Relaxed surfaces of PdCo2CuTe6 (P-31m)

Miller indices refer to the conventional cell with roughly a = 6.9 Å, c = 5.4 Å. A slab's termination, or an adsorbate's site, needn't be the most stable one. Unless it was free, the lattice is the bulk crystal's, which may come from another functional.

A (0001) slab (4 Co, 2 Cu, 2 Pd and 12 Te atoms), relaxed in RPBE with the first 11 atoms held:
20
Lattice="6.9349 0 0 -3.4674 6.0058 0 0 0 23.8547" pbc="T T F"
Cu 0 0 6.107
Te 4.495 0 7.245
Te 1.22 2.113 7.245
Te -2.247 3.893 7.245
Pd 0 0 8.642
Co 3.467 2.002 8.642
Co 0 4.004 8.642
Te 2.471 0 9.96
Te -1.235 2.14 9.96
Te 2.232 3.866 9.96
Cu 0 0 11.395
Te 4.465 0 12.854
Te 1.235 2.139 12.854
Te -2.232 3.866 12.854
Pd 0 0 14.136
Co 3.467 2.002 14.131
Co 0 4.004 14.131
Te 2.418 0 15.448
Te -1.209 2.094 15.448
Te 2.258 3.912 15.448

A (0001) slab (4 Co, 2 Cu, 2 Pd and 12 Te atoms), relaxed in RPBE with the first 13 atoms held:
20
Lattice="6.9349 0 0 -3.4674 6.0058 0 0 0 23.8547" pbc="T T F"
Te 2.42 0 5.929
Te -1.21 2.096 5.929
Te 2.257 3.91 5.929
Pd 0 0 7.234
Co 3.467 2.002 7.247
Co 0 4.004 7.247
Te 4.464 0 8.525
Te 1.235 2.14 8.525
Te -2.232 3.866 8.525
Cu 0 0 9.96
Te 2.471 0 11.395
Te -1.235 2.14 11.395
Te 2.232 3.866 11.395
Pd 0 0 12.592
Co 3.467 2.002 12.741
Co 0 4.004 12.741
Te 4.518 0 14.091
Te 1.208 2.093 14.091
Te -2.259 3.913 14.091
Cu 0 0 15.171

A (0001) slab with CH3 added as an adsorbate (1 C, 4 Co, 2 Cu, 3 H, 2 Pd and 12 Te atoms), relaxed in RPBE with the first 13 atoms held:
24
Lattice="6.9349 0 0 -3.4674 6.0058 0 0 0 23.8547" pbc="T T F"
Te 2.42 0 5.929
Te -1.21 2.096 5.929
Te 2.257 3.91 5.929
Pd 0 0 7.234
Co 3.467 2.002 7.247
Co 0 4.004 7.247
Te 4.464 0 8.525
Te 1.235 2.14 8.525
Te -2.232 3.866 8.525
Cu 0 0 9.96
Te 2.471 0 11.395
Te -1.235 2.14 11.395
Te 2.232 3.866 11.395
Pd 0 0 12.677
Co 3.468 2.002 12.729
Co 0 4.004 12.729
Te 4.52 0 14.023
Te 1.208 2.092 14.022
Te -2.26 3.914 14.023
Cu 0.001 0.001 15.362
C 0.006 0.01 17.317
H 1.046 0.012 17.671
H -0.513 0.912 17.671
H 2.955 5.118 17.679

A (0001) slab with CH3 added as an adsorbate (1 C, 4 Co, 2 Cu, 3 H, 2 Pd and 12 Te atoms), relaxed in RPBE with the first 11 atoms held:
24
Lattice="6.9349 0 0 -3.4674 6.0058 0 0 0 23.8547" pbc="T T F"
Cu 0 0 6.107
Te 4.495 0 7.245
Te 1.22 2.113 7.245
Te -2.247 3.893 7.245
Pd 0 0 8.642
Co 3.467 2.002 8.642
Co 0 4.004 8.642
Te 2.471 0 9.96
Te -1.235 2.14 9.96
Te 2.232 3.866 9.96
Cu 0 0 11.395
Te 4.455 0 12.807
Te 1.215 2.148 12.821
Te 4.682 3.858 12.821
Co 3.467 2.025 14.145
Co 0 3.981 14.145
Pd 6.871 0 14.156
Te 2.4 0 15.381
Te 5.699 2.099 15.455
Te 2.231 3.907 15.455
C 2.477 0 17.599
H 3.011 0.904 17.909
H -0.457 5.102 17.909
H 1.446 0 17.965
